Relaxed structures from a DFT study of C on As's site at the Ga core of the perfect 60° dislocation in GaAs (F-43m)

They can include metastable forms and reference structures, such as a clean host or a free molecule. Learned potentials proposed many of the starting structures, and made any amorphous part.

The defect in the dipole's cell (As287CGa288, charge -1), relaxed in r2SCAN:
576
Lattice="18.9511 -19.7375 -0.8986 22.6495 19.7375 0.508 0 0 16.0337" pbc="T T T"
As 24.81 -0.421 -0.2
As 23.024 -3.705 0.016
Ga 18.34 -2.884 0.003
Ga 25.328 -2.85 0.017
Ga 23.183 -6.166 0.143
As 16.103 -3.759 0.09
As 20.636 -16.859 0.214
Ga 23.019 -16.023 0.211
As 23.186 -13.556 0.24
As 25.607 -10.271 0.233
Ga 20.924 -9.451 0.226
As 20.876 -6.992 0.167
As 27.958 -6.913 0.206
Ga 16.263 -6.202 0.228
As 30.332 -3.433 0.161
Ga 16.098 -16.037 0.272
As 16.263 -13.584 0.331
Ga 25.552 -12.762 0.255
Ga 18.569 -12.743 0.27
As 18.619 -10.287 0.271
Ga 27.953 -9.432 0.273
Ga 30.298 -5.983 0.267
Ga 14.048 -9.498 0.39
As 14.007 -7.07 0.395
Ga 11.649 -3.016 0.422
As 11.143 -0.641 0.389
As 11.764 -10.315 0.516
Ga 32.847 -2.763 0.485
Ga 9.476 -6.366 0.628
As 33.431 -0.317 0.614
As 7.163 -7.04 0.734
As 9.474 -3.983 0.75
As 40.431 -0.441 0.666
Ga 35.895 0.451 0.679
Ga 29.814 1.475 0.676
As 36.427 2.873 0.838
Ga 5.172 -2.855 0.881
Ga 31.75 3.902 1.001
Ga 34.393 7.006 0.958
As 5.711 -0.438 1.076
Ga 8.138 0.331 1.072
Ga 1.201 0.441 1.051
As 8.823 2.745 1.142
As 32.086 6.302 1.069
C 29.853 3.353 1.198
Ga 29.812 10.29 1.177
Ga 11.362 3.451 1.269
As 11.317 6.002 1.253
Ga 13.656 6.921 1.33
Ga 27.562 7.121 1.292
As 13.66 9.443 1.276
As 27.513 9.531 1.287
Ga 16.007 10.264 1.35
Ga 25.334 13.588 1.348
Ga 25.472 3.713 1.423
As 18.413 6.148 1.413
As 25.328 6.176 1.366
Ga 20.722 6.975 1.411
As 20.676 9.438 1.381
Ga 22.982 10.275 1.359
As 23.031 12.734 1.384
As 16.068 12.752 1.35
Ga 18.428 13.55 1.398
As 25.505 16.041 1.423
As 14.451 -0.545 1.549
As 16.262 2.833 1.469
As 23.222 2.863 1.524
Ga 18.569 3.681 1.5
As 18.623 16.015 1.455
Ga 20.998 16.858 1.467
Ga 16.682 0.383 1.674
As 21.365 -0.441 1.764
As 28.438 -0.214 1.819
Ga 23.62 0.425 1.76
As 19.525 -3.718 2.029
Ga 21.802 -2.88 1.989
As 26.642 -3.599 2.06
Ga 14.937 -2.931 2.076
Ga 28.987 -2.663 2.08
Ga 19.524 -16.021 2.225
Ga 22.036 -12.728 2.244
As 22.096 -10.26 2.232
Ga 24.429 -9.436 2.226
As 17.42 -7.017 2.232
As 24.404 -6.956 2.162
Ga 19.698 -6.172 2.162
Ga 26.733 -6.091 2.183
As 17.182 -16.882 2.261
As 19.704 -13.562 2.266
Ga 15.163 -12.735 2.347
As 29.119 -10.316 2.295
Ga 17.475 -9.463 2.279
As 31.476 -6.887 2.302
As 15.189 -10.3 2.379
Ga 12.87 -6.267 2.416
Ga 33.855 -6.129 2.447
As 12.754 -3.853 2.404
Ga 10.634 -9.525 2.542
As 34.013 -3.643 2.488
As 10.615 -7.125 2.603
Ga 36.448 -2.869 2.563
As 36.958 -0.434 2.673
Ga 39.348 0.421 2.672
Ga 33.003 0.791 2.711
Ga 6.075 -6.204 2.763
Ga 8.464 -3.093 2.796
Ga 35.386 3.8 2.836
As 6.161 -3.772 2.861
As 33.037 3.162 2.941
Ga 28.934 3.841 2.883
As 35.515 6.217 2.946
As 2.275 -0.416 3.048
As 9.053 -0.726 3.099
Ga 4.652 0.437 3.079
As 5.201 2.866 3.111
Ga 7.652 3.622 3.141
Ga 30.967 7.118 3.082
As 7.759 6.114 3.165
As 28.721 6.26 3.231
Ga 10.14 6.892 3.236
As 30.963 9.52 3.156
As 12.673 2.704 3.312
Ga 12.49 10.32 3.258
Ga 26.392 10.319 3.306
As 26.425 12.753 3.343
Ga 13.152 0.232 3.432
As 26.707 2.958 3.399
Ga 14.996 3.633 3.429
As 14.883 6.119 3.359
As 21.89 6.158 3.423
Ga 17.214 6.96 3.404
Ga 24.175 6.996 3.364
As 17.185 9.437 3.364
As 24.117 9.451 3.357
Ga 19.515 10.256 3.385
As 19.576 12.723 3.399
Ga 21.906 13.558 3.398
Ga 24.436 16.888 3.444
As 19.778 2.856 3.533
Ga 22.055 3.701 3.509
As 22.101 16.018 3.46
As 17.903 -0.447 3.728
Ga 20.164 0.408 3.725
Ga 27.089 0.541 3.693
As 24.862 -0.403 3.788
As 23.034 -3.695 4.021
Ga 18.341 -2.881 4.011
Ga 25.34 -2.839 4.019
Ga 23.188 -6.159 4.149
As 16.104 -3.756 4.099
As 20.635 -16.858 4.22
Ga 23.019 -16.023 4.218
As 23.186 -13.555 4.247
As 25.608 -10.269 4.24
Ga 20.926 -9.448 4.233
As 20.88 -6.987 4.173
As 27.96 -6.91 4.212
Ga 16.267 -6.197 4.236
As 30.332 -3.429 4.179
Ga 16.082 -16.035 4.268
As 16.261 -13.582 4.337
Ga 25.552 -12.761 4.262
Ga 18.568 -12.741 4.276
As 18.62 -10.285 4.278
Ga 27.954 -9.431 4.278
Ga 30.301 -5.984 4.274
Ga 14.062 -9.484 4.4
As 14.011 -7.061 4.403
Ga 11.648 -3.02 4.429
As 11.143 -0.645 4.397
As 11.779 -10.291 4.526
Ga 32.85 -2.773 4.478
Ga 9.475 -6.373 4.635
As 7.162 -7.052 4.742
As 40.427 -0.439 4.665
As 33.471 -0.338 4.749
Ga 35.926 0.455 4.7
As 9.473 -3.989 4.757
As 36.4 2.884 4.828
Ga 5.173 -2.855 4.89
Ga 34.424 7.04 4.979
As 5.714 -0.439 5.084
Ga 8.139 0.331 5.08
Ga 1.199 0.442 5.055
As 29.861 3.114 5.093
Ga 32.09 3.96 5.076
As 32.115 6.355 5.067
As 8.823 2.745 5.151
Ga 27.583 7.046 5.246
Ga 29.813 10.276 5.182
Ga 11.362 3.45 5.278
As 11.317 6.002 5.262
Ga 13.656 6.92 5.339
As 13.66 9.442 5.284
As 27.529 9.476 5.276
Ga 25.511 3.742 5.394
As 18.413 6.146 5.423
As 25.325 6.186 5.37
Ga 20.722 6.975 5.421
As 20.675 9.438 5.391
Ga 16.007 10.265 5.358
Ga 22.981 10.272 5.368
As 23.032 12.732 5.394
As 16.066 12.754 5.357
Ga 18.427 13.55 5.403
Ga 25.333 13.591 5.362
As 25.506 16.043 5.434
As 16.261 2.832 5.479
As 23.258 2.869 5.513
Ga 18.567 3.68 5.51
As 18.623 16.016 5.459
Ga 20.999 16.86 5.473
As 14.449 -0.545 5.559
Ga 16.68 0.383 5.684
Ga 23.644 0.428 5.744
As 21.382 -0.434 5.765
As 28.282 -0.351 5.778
As 19.53 -3.713 6.036
Ga 21.808 -2.875 5.995
As 26.615 -3.647 6.069
Ga 14.935 -2.931 6.085
Ga 28.961 -2.752 6.125
Ga 30.255 0.944 6.066
Ga 19.515 -16.021 6.228
As 22.091 -10.266 6.239
Ga 24.423 -9.448 6.234
As 17.424 -7.012 6.24
As 24.393 -6.972 6.17
Ga 19.702 -6.168 6.17
Ga 26.721 -6.126 6.194
As 17.17 -16.879 6.261
As 19.7 -13.563 6.273
Ga 22.032 -12.732 6.251
As 29.118 -10.315 6.302
Ga 17.481 -9.459 6.289
As 31.477 -6.887 6.31
Ga 15.171 -12.729 6.36
As 15.196 -10.294 6.389
Ga 12.869 -6.267 6.426
As 12.752 -3.854 6.413
Ga 33.855 -6.126 6.454
As 34.011 -3.639 6.496
Ga 10.634 -9.525 6.556
As 10.613 -7.125 6.613
Ga 36.449 -2.87 6.566
As 36.974 -0.437 6.686
Ga 39.356 0.422 6.677
Ga 6.075 -6.21 6.77
Ga 8.463 -3.096 6.804
Ga 32.541 0.753 6.81
As 6.16 -3.777 6.869
Ga 35.445 3.795 6.885
As 33.16 3.095 7.027
As 35.53 6.216 6.961
As 9.052 -0.728 7.107
As 2.278 -0.414 7.051
Ga 4.654 0.439 7.084
As 5.2 2.868 7.118
Ga 7.651 3.622 7.149
Ga 30.995 7.104 7.108
Ga 28.777 3.883 7.18
As 7.758 6.115 7.172
Ga 10.14 6.892 7.244
As 30.963 9.51 7.164
As 12.673 2.704 7.322
As 28.721 6.295 7.251
Ga 12.49 10.32 7.266
Ga 26.405 10.29 7.296
As 26.43 12.732 7.343
Ga 13.149 0.232 7.442
As 26.608 2.906 7.44
Ga 14.998 3.632 7.44
As 14.884 6.119 7.367
As 21.895 6.154 7.43
Ga 17.215 6.958 7.412
Ga 24.177 6.996 7.38
As 17.185 9.435 7.37
As 24.12 9.448 7.365
Ga 19.515 10.256 7.394
As 19.576 12.722 7.405
Ga 21.905 13.558 7.405
As 19.792 2.857 7.535
Ga 22.076 3.698 7.507
As 22.102 16.018 7.465
Ga 24.436 16.891 7.452
As 17.909 -0.445 7.733
Ga 20.172 0.409 7.728
Ga 27.064 0.492 7.739
As 24.837 -0.432 7.798
As 23.024 -3.707 8.031
Ga 18.343 -2.88 8.018
Ga 25.332 -2.866 8.033
As 16.105 -3.754 8.106
As 20.629 -16.855 8.226
Ga 23.014 -16.023 8.224
As 25.606 -10.273 8.249
Ga 20.925 -9.451 8.242
As 20.876 -6.991 8.182
As 27.96 -6.918 8.223
Ga 16.268 -6.195 8.244
Ga 23.184 -6.169 8.159
As 30.344 -3.437 8.199
Ga 16.105 -16.037 8.292
As 16.266 -13.583 8.35
As 23.184 -13.556 8.255
Ga 25.551 -12.763 8.27
Ga 18.57 -12.742 8.287
As 18.62 -10.286 8.288
Ga 27.954 -9.436 8.288
Ga 30.304 -5.99 8.285
Ga 14.063 -9.483 8.41
As 14.012 -7.06 8.412
Ga 11.647 -3.02 8.439
As 11.141 -0.645 8.408
As 11.781 -10.292 8.537
Ga 32.88 -2.742 8.498
Ga 9.473 -6.372 8.645
As 7.162 -7.055 8.749
As 40.445 -0.439 8.664
As 33.519 -0.323 8.727
Ga 35.92 0.443 8.703
As 9.473 -3.988 8.767
Ga 5.171 -2.855 8.897
As 36.444 2.869 8.867
Ga 34.431 7.037 8.993
As 5.709 -0.438 9.093
Ga 8.136 0.33 9.088
Ga 1.207 0.445 9.057
Ga 32.114 3.961 9.073
As 32.121 6.353 9.098
As 8.821 2.744 9.158
As 29.882 3.108 9.226
Ga 29.815 10.272 9.193
Ga 11.361 3.451 9.286
As 11.316 6.002 9.27
Ga 13.655 6.92 9.347
Ga 27.575 7.052 9.282
As 13.659 9.441 9.292
As 27.527 9.479 9.289
As 18.416 6.147 9.431
As 25.323 6.174 9.383
Ga 20.725 6.973 9.43
As 20.677 9.437 9.399
Ga 16.007 10.262 9.363
Ga 22.983 10.272 9.377
As 16.069 12.749 9.36
As 23.031 12.732 9.401
Ga 18.429 13.55 9.41
Ga 25.336 13.583 9.362
As 25.505 16.039 9.44
As 16.271 2.834 9.486
As 23.233 2.856 9.537
Ga 18.582 3.681 9.519
Ga 25.477 3.727 9.455
As 18.627 16.015 9.462
Ga 21.002 16.861 9.477
As 14.452 -0.543 9.567
Ga 16.684 0.384 9.69
As 21.373 -0.442 9.773
As 28.29 -0.362 9.797
Ga 23.634 0.415 9.763
As 19.524 -3.717 10.044
Ga 21.801 -2.882 10.006
As 26.611 -3.656 10.083
Ga 14.937 -2.93 10.093
Ga 28.958 -2.765 10.133
Ga 30.29 0.889 10.101
Ga 19.521 -16.022 10.245
As 22.09 -10.268 10.249
Ga 24.422 -9.451 10.244
As 17.421 -7.015 10.248
As 24.39 -6.977 10.18
Ga 19.699 -6.172 10.179
Ga 26.719 -6.133 10.204
As 17.184 -16.88 10.285
As 19.702 -13.564 10.284
Ga 22.033 -12.733 10.261
As 29.118 -10.318 10.312
Ga 17.478 -9.462 10.297
As 31.478 -6.892 10.321
Ga 15.167 -12.734 10.371
As 15.195 -10.298 10.398
Ga 12.87 -6.266 10.435
As 12.754 -3.853 10.421
Ga 33.86 -6.137 10.457
As 34.033 -3.66 10.494
Ga 10.634 -9.524 10.565
As 10.614 -7.124 10.621
Ga 36.464 -2.869 10.575
As 37.023 -0.443 10.668
Ga 39.381 0.42 10.676
Ga 6.075 -6.207 10.776
Ga 8.463 -3.094 10.813
Ga 32.595 0.709 10.79
As 6.16 -3.775 10.875
Ga 35.429 3.782 10.897
As 33.145 3.076 11.043
As 35.527 6.207 10.975
As 9.051 -0.727 11.116
As 2.268 -0.412 11.063
Ga 4.647 0.438 11.095
As 5.196 2.866 11.125
Ga 30.99 7.106 11.135
Ga 7.649 3.621 11.156
As 7.757 6.113 11.181
As 30.962 9.512 11.176
As 12.674 2.706 11.328
Ga 28.797 3.875 11.333
As 28.718 6.291 11.277
Ga 10.139 6.891 11.253
Ga 12.489 10.317 11.275
Ga 26.4 10.299 11.308
Ga 13.152 0.234 11.449
Ga 14.999 3.634 11.445
As 14.884 6.12 11.375
As 21.895 6.152 11.441
Ga 17.215 6.961 11.42
Ga 24.178 6.992 11.395
As 17.184 9.439 11.379
As 24.12 9.446 11.374
Ga 19.515 10.258 11.401
As 19.574 12.726 11.414
As 26.427 12.738 11.35
Ga 21.904 13.561 11.413
As 26.618 2.894 11.469
Ga 22.08 3.695 11.539
As 22.097 16.022 11.476
Ga 24.433 16.89 11.457
As 19.794 2.857 11.554
As 17.908 -0.446 11.742
Ga 20.171 0.408 11.739
As 24.832 -0.435 11.808
Ga 27.067 0.472 11.766
As 23.018 -3.711 12.04
Ga 18.342 -2.881 12.028
Ga 25.325 -2.869 12.045
As 16.105 -3.755 12.115
As 20.635 -16.859 12.239
Ga 23.018 -16.025 12.235
As 20.873 -6.994 12.191
As 27.96 -6.919 12.233
Ga 23.18 -6.172 12.168
As 30.353 -3.438 12.2
Ga 16.087 -16.04 12.306
As 23.185 -13.558 12.265
Ga 25.551 -12.765 12.28
Ga 18.568 -12.744 12.296
As 18.617 -10.288 12.297
As 25.606 -10.274 12.258
Ga 20.922 -9.454 12.251
Ga 27.954 -9.436 12.297
Ga 16.268 -6.196 12.253
Ga 30.305 -5.986 12.293
As 16.264 -13.586 12.359
Ga 14.061 -9.485 12.417
As 14.012 -7.06 12.421
Ga 11.648 -3.018 12.446
As 11.142 -0.643 12.413
As 11.779 -10.293 12.545
Ga 32.903 -2.764 12.488
Ga 9.474 -6.37 12.653
As 33.63 -0.381 12.666
As 40.425 -0.436 12.69
Ga 35.977 0.431 12.678
As 7.161 -7.046 12.757
As 9.473 -3.986 12.774
Ga 5.171 -2.855 12.905
As 36.423 2.866 12.888
Ga 34.417 7.036 12.999
As 5.709 -0.437 13.101
Ga 8.135 0.332 13.097
Ga 1.196 0.441 13.077
Ga 32.077 3.938 13.09
As 32.113 6.341 13.116
As 8.821 2.745 13.166
Ga 29.811 10.282 13.2
Ga 11.362 3.451 13.294
As 11.316 6.003 13.278
Ga 27.566 7.067 13.294
As 13.66 9.443 13.301
As 27.523 9.492 13.298
As 29.843 3.159 13.396
As 18.415 6.148 13.439
As 25.324 6.171 13.397
Ga 13.656 6.921 13.355
Ga 20.724 6.975 13.439
As 20.675 9.439 13.406
Ga 16.007 10.267 13.375
Ga 22.981 10.274 13.383
As 23.031 12.734 13.408
As 16.066 12.755 13.375
Ga 18.426 13.553 13.422
Ga 25.334 13.589 13.369
As 25.503 16.043 13.447
As 16.263 2.833 13.493
Ga 18.57 3.681 13.526
Ga 25.529 3.722 13.503
As 18.623 16.018 13.481
Ga 20.997 16.863 13.492
As 14.452 -0.543 13.575
As 23.266 2.865 13.563
Ga 16.683 0.384 13.699
As 21.376 -0.438 13.783
As 28.265 -0.373 13.8
Ga 23.637 0.421 13.775
Ga 21.803 -2.879 14.016
As 19.526 -3.717 14.054
As 26.602 -3.662 14.091
Ga 14.938 -2.929 14.102
Ga 28.94 -2.747 14.107
As 24.386 -6.981 14.189
Ga 19.699 -6.172 14.188
Ga 26.711 -6.134 14.212
As 17.183 -16.884 14.291
Ga 19.523 -16.024 14.252
As 19.702 -13.566 14.292
Ga 22.033 -12.735 14.27
As 22.089 -10.27 14.257
As 29.118 -10.316 14.322
Ga 17.475 -9.464 14.306
Ga 24.419 -9.454 14.252
As 17.42 -7.017 14.257
As 31.477 -6.887 14.331
Ga 30.208 0.918 14.338
Ga 15.16 -12.739 14.376
As 15.19 -10.303 14.406
Ga 12.873 -6.262 14.443
As 12.755 -3.849 14.43
Ga 33.856 -6.127 14.476
As 34.014 -3.644 14.525
Ga 10.638 -9.514 14.571
As 10.617 -7.116 14.63
Ga 36.447 -2.871 14.592
Ga 32.553 0.691 14.572
As 36.973 -0.44 14.709
Ga 39.353 0.419 14.71
Ga 6.074 -6.204 14.785
Ga 8.463 -3.093 14.821
As 6.16 -3.772 14.884
Ga 35.363 3.777 14.911
As 35.52 6.198 14.975
As 9.052 -0.725 15.123
As 2.272 -0.414 15.074
Ga 4.65 0.438 15.104
As 5.2 2.866 15.136
As 33.08 3.048 15.076
Ga 30.978 7.138 15.14
Ga 7.652 3.622 15.166
As 7.759 6.114 15.19
As 30.967 9.538 15.183
As 12.673 2.706 15.337
As 28.695 6.377 15.311
Ga 10.14 6.892 15.262
Ga 12.489 10.32 15.284
Ga 26.396 10.309 15.316
As 14.884 6.12 15.384
As 21.894 6.155 15.448
Ga 17.215 6.96 15.428
Ga 24.179 6.997 15.405
As 17.185 9.438 15.388
As 24.118 9.45 15.381
Ga 19.515 10.258 15.41
As 19.575 12.725 15.423
As 26.426 12.746 15.358
Ga 21.905 13.56 15.422
Ga 13.152 0.234 15.457
As 26.71 2.919 15.51
Ga 14.997 3.634 15.454
Ga 22.06 3.696 15.534
As 22.099 16.02 15.485
Ga 24.434 16.889 15.468
As 19.78 2.855 15.555
Ga 28.905 3.994 15.555
Ga 20.169 0.407 15.747
As 17.906 -0.448 15.751
Ga 27.054 0.445 15.77
